Relaxed crystal structures

Nd3Mg4Ga4 (Immm), relaxed in r2SCAN:
{"group": "Immm", "cell": {"a": 4.559, "b": 7.325, "c": 15.176}, "sites": [["Nd", "2a", 0, 0, 0], ["Nd", "4j", 0.5, 0, 0.3793], ["Mg", "8l", 0, 0.3036, 0.3284], ["Ga", "4h", 0, 0.1813, 0.5], ["Ga", "4i", 0, 0, 0.2165]]}

YMg2Ga4 (Immm), relaxed in r2SCAN:
{"group": "Immm", "cell": {"a": 4.123, "b": 16.823, "c": 4.113}, "sites": [["Y", "2a", 0, 0, 0], ["Mg", "4h", 0, 0.1869, 0.5], ["Ga", "4g", 0, 0.4282, 0], ["Ga", "4h", 0, 0.3479, 0.5]]}

ScMgGa2 (Amm2), relaxed in r2SCAN:
{"group": "Amm2", "cell": {"a": 3.965, "b": 4.021, "c": 9.882}, "sites": [["Sc", "2a", 0, 0, 0.14], ["Mg", "2b", 0.5, 0, 0.8631], ["Ga", "2a", 0, 0, 0.4228], ["Ga", "2b", 0.5, 0, 0.5825]]}

Mg3CuGa3 (Imm2), relaxed in r2SCAN:
{"group": "Imm2", "cell": {"a": 3.348, "b": 4.224, "c": 17.584}, "sites": [["Mg", "2a", 0, 0, 0], ["Mg", "2b", 0, 0.5, 0.2089], ["Mg", "2b", 0, 0.5, 0.8144], ["Cu", "2a", 0, 0, 0.4372], ["Ga", "2a", 0, 0, 0.5722], ["Ga", "2b", 0, 0.5, 0.367], ["Ga", "2b", 0, 0.5, 0.6537]]}
